Relaxed surfaces of Tl2AlCl9 (C2221)

Miller indices refer to the conventional cell with roughly a = 6.6 Å, b = 37.5 Å, c = 6.2 Å. A slab's termination, or an adsorbate's site, needn't be the most stable one. Unless it was free, the lattice is the bulk crystal's, which may come from another functional.

A (010) slab (2 Al, 18 Cl and 4 Tl atoms), relaxed in r2SCAN:
24
Lattice="6.1858 0 0 0 6.5574 0 0 0 30.9395" pbc="T T F"
Cl 3.557 1.812 7.186
Cl 5.722 4.745 7.186
Al 4.639 3.279 8.184
Cl 6.02 2.295 9.685
Cl 3.259 4.262 9.685
Tl 4.639 3.279 11.689
Cl 3.171 1.167 11.815
Cl 6.108 5.39 11.815
Cl 6.118 2.107 13.545
Cl 3.161 4.45 13.545
Tl 4.639 0 13.694
Cl 3.093 1.156 15.47
Cl 0 5.401 15.47
Tl 1.546 0 17.245
Cl 0.068 2.107 17.395
Cl 3.025 4.45 17.395
Cl 3.015 1.167 19.125
Cl 0.078 5.39 19.125
Tl 1.546 3.279 19.25
Cl 0.166 2.295 21.255
Cl 2.927 4.262 21.255
Al 1.546 3.279 22.755
Cl 2.629 1.812 23.754
Cl 0.464 4.745 23.754

A (010) slab (2 Al, 18 Cl and 4 Tl atoms), relaxed in r2SCAN:
24
Lattice="6.1858 0 0 0 6.5574 0 0 0 33.1278" pbc="T T F"
Cl 2.338 0.316 6.749
Tl 1.92 0.142 9.066
Cl 0.273 2.278 9.135
Cl 3.325 4.436 9.34
Cl 0.223 5.604 10.604
Cl 3.217 1.237 10.961
Tl 1.656 3.395 10.968
Cl 0.109 2.455 12.858
Cl 2.829 4.419 13.081
Al 1.437 3.318 14.476
Cl 2.506 1.771 15.366
Cl 0.295 4.68 15.557
Cl 3.388 5.156 17.571
Cl 5.599 1.508 17.762
Al 4.53 6.518 18.652
Cl 5.922 5.417 20.047
Cl 3.202 0.824 20.27
Cl 0.124 2.041 22.166
Tl 4.748 6.442 22.16
Cl 3.316 4.232 22.524
Cl 0.232 5.4 23.788
Cl 3.366 1 23.993
Tl 5.013 3.137 24.062
Cl 5.431 2.962 26.379

A (010) slab (4 Al, 36 Cl and 8 Tl atoms), relaxed in r2SCAN with the first 26 atoms held:
48
Lattice="6.1858 0 0 0 6.5574 0 0 0 49.6673" pbc="T T F"
Cl 3.093 1.157 15.47
Cl 0 5.4 15.47
Tl 1.546 0 17.244
Cl 0.067 2.107 17.394
Cl 3.025 4.451 17.394
Cl 3.016 1.168 19.123
Cl 0.077 5.389 19.123
Tl 1.546 3.279 19.249
Cl 0.166 2.293 21.253
Cl 2.927 4.265 21.253
Al 1.546 3.279 22.751
Cl 2.641 1.811 23.74
Cl 0.452 4.746 23.74
Cl 5.734 1.468 25.928
Cl 3.545 5.09 25.928
Al 4.639 0 26.916
Cl 3.259 0.986 28.414
Cl 6.02 5.571 28.414
Tl 4.639 0 30.418
Cl 6.109 2.111 30.545
Cl 3.17 4.447 30.545
Cl 3.16 1.172 32.274
Cl 6.118 5.385 32.274
Tl 4.639 3.279 32.423
Cl 0 2.122 34.198
Cl 3.093 4.436 34.198
Cl 3.557 1.812 7.186
Cl 5.722 4.745 7.186
Al 4.639 3.279 8.184
Cl 6.02 2.295 9.685
Cl 3.259 4.262 9.685
Tl 4.639 3.279 11.689
Cl 3.171 1.167 11.815
Cl 6.108 5.39 11.815
Cl 6.118 2.107 13.545
Cl 3.161 4.45 13.545
Tl 4.639 0 13.694
Tl 1.546 3.279 35.973
Cl 3.025 1.172 36.123
Cl 0.068 5.386 36.123
Cl 0.078 2.111 37.853
Cl 3.015 4.446 37.853
Tl 1.546 0 37.978
Cl 2.927 0.984 39.983
Cl 0.166 5.574 39.983
Al 1.546 0 41.483
Cl 0.464 1.466 42.482
Cl 2.629 5.091 42.482
